Relaxed structures from a DFT study of an O vacancy holding one H in amorphous In-Ga oxide (In:Ga = 3:1)

They can include metastable forms and reference structures, such as a clean host or a free molecule. Learned potentials proposed many of the starting structures, and made any amorphous part.

A periodic cell (Ga18HIn54O107, charge +1), relaxed in HSE06:
180
Lattice="13.3577 0 0 0 13.3577 0 0 0 13.3577" pbc="T T T"
O 1.953 0.129 0.072
In 0.097 4.642 0.185
In 1.098 8.778 0.21
O 11.931 8.452 0.393
O 0.184 10.645 0.381
O 11.772 5.832 0.522
O 8.387 8.757 0.497
O 2.931 9.857 0.572
O 11.895 2.9 0.684
O 6.513 6.118 0.741
Ga 11.043 12.852 0.825
O 10.48 11.031 0.872
O 3.754 2.461 1.045
In 10.3 4.347 0.974
H 6.506 5.195 1.049
Ga 4.502 9.143 1.243
In 1.642 2.072 1.424
O 6.711 3.256 1.496
In 1.007 12.202 1.507
O 12.637 0.03 1.551
In 6.548 11.96 1.595
O 4.683 12.813 1.573
Ga 9.221 9.774 1.734
O 1.419 4.444 1.786
O 9.539 6.21 1.832
In 2.778 6.068 1.926
O 1.222 7.618 1.857
In 8.25 1.865 1.995
O 10.063 0.394 2.122
In 11.508 7.128 2.225
O 4.24 7.59 2.182
O 5.67 10.136 2.223
Ga 5.057 3.062 2.289
In 11.666 1.801 2.608
O 9.772 3.15 2.552
O 8.142 10.894 2.749
O 7.432 0.172 2.764
O 2.095 0.343 2.784
O 4.576 4.798 2.828
O 9.905 8.597 2.988
O 0.263 2.349 3.077
In 5.866 6.652 3.108
O 0.693 10.858 3.196
In 4.066 0.139 3.436
O 12.109 5.395 3.428
In 0.944 8.784 3.488
In 9.361 12.412 3.518
O 5.181 1.838 3.663
In 8.625 6.874 3.721
In 0.595 4.371 3.781
O 10.944 11.137 3.893
O 2.1 5.869 4.001
O 12.4 8.084 3.953
In 6.286 10.406 4.173
Ga 12.72 11.436 4.345
O 8.152 5.059 4.498
O 5.569 12.416 4.467
O 12.867 13.213 4.529
Ga 6.811 0.513 4.596
In 1.261 1.045 4.618
O 10.93 2.064 4.6
O 7.719 2.19 4.737
In 9.467 3.548 4.684
O 2.185 3.088 4.812
In 3.607 4.705 4.793
O 4.363 9.962 4.85
In 10.774 9.247 4.915
O 4.822 6.566 5.098
O 1.879 8.689 5.222
O 8.272 12.747 5.209
In 12.041 6.252 5.346
O 10.169 7.26 5.389
O 3.072 0.038 5.489
In 3.786 8.196 5.792
O 7.481 10.085 5.794
O 12.653 10.319 5.863
In 11.745 0.821 6
Ga 6.585 2.908 6.008
O 5.096 3.971 5.982
O 13.201 4.527 5.959
In 3.839 11.472 6.075
O 10.463 4.754 6.299
O 5.97 1.181 6.533
O 0.396 1.487 6.482
Ga 8.745 11.473 6.465
O 9.997 10.132 6.649
In 6.065 5.735 6.658
O 7.573 7.119 6.654
In 1.452 3.277 6.809
In 0.855 9.312 6.906
O 10.496 12.726 6.851
O 7.514 4.158 7.044
O 13.203 7.239 7.024
Ga 7.086 8.841 7.101
O 2.47 5.103 7.198
O 5.251 8.788 7.239
In 3.866 0.856 7.347
In 9.297 6.174 7.258
O 2.209 10.887 7.255
In 11.832 3.869 7.539
O 4.975 12.367 7.573
O 11.22 1.913 7.742
Ga 1.481 6.527 7.674
O 2.593 7.994 7.667
In 11.571 11.066 7.762
O 3.077 2.577 7.931
Ga 6.761 0.213 7.994
O 7.927 12.091 8.034
O 13.208 12.509 8.018
O 8.111 1.516 8.256
O 4.959 6.1 8.369
In 9.753 0.361 8.571
O 0.229 3.143 8.58
O 10.209 7.522 8.576
Ga 1.482 11.886 8.609
O 7.79 9.065 8.745
O 12.978 9.615 8.685
In 12.993 1.085 8.835
In 3.857 4.373 8.755
In 7.671 3.487 9.006
In 12.218 7.404 9.015
In 4.355 8.072 8.961
O 5.571 3.276 9.141
O 2.782 13.154 9.066
O 11.834 5.213 9.18
O 8.88 5.17 9.335
O 10.104 11.377 9.373
O 0.92 6.48 9.466
Ga 8.33 10.656 9.55
In 4.681 11.843 9.619
O 5.893 0.276 9.679
O 11.357 0.286 9.838
O 4.018 9.924 9.867
In 0.439 4.472 10.099
In 8.879 7.718 10.175
O 1.165 11.409 10.38
O 2.545 4.588 10.546
O 6.668 11.085 10.453
Ga 0.025 9.915 10.595
In 5.412 2.052 10.747
O 0.381 1.231 10.801
In 10.399 4.742 10.79
O 4.071 7.234 10.837
O 7.662 2.57 10.914
O 12.421 8.27 10.903
Ga 10.812 12.297 10.942
O 8.942 13.258 10.914
O 10.518 2.667 11.038
O 8.862 9.609 11.073
In 2.018 0.031 11.2
In 2.145 6.743 11.288
O 1.632 8.948 11.546
O 11.902 10.867 11.519
Ga 9.194 1.587 11.628
O 3.507 1.726 11.557
O 12.505 4.205 11.643
O 7.284 7.259 11.634
In 7.02 12.802 11.563
O 10.278 6.709 11.659
O 3.842 12.162 11.658
In 3.493 10.031 11.862
In 12.285 2.007 12.089
O 5.37 4.16 12.065
In 5.32 6.417 12.288
In 7.171 9.555 12.275
Ga 12.003 7.154 12.369
O 11.069 0.145 12.488
O 6.018 0.982 12.513
In 3.245 3.698 12.464
O 0.514 6.56 12.562
In 7.199 3.401 12.813
O 8.904 4.69 12.796
O 5.215 8.943 12.849
O 1.27 2.986 12.94
O 3.312 5.809 13.14
O 7.283 11.504 13.148
Ga 11.813 10.225 13.237
In 4.105 0.467 13.261
O 8.675 1.919 13.343
In 8.558 6.741 13.318
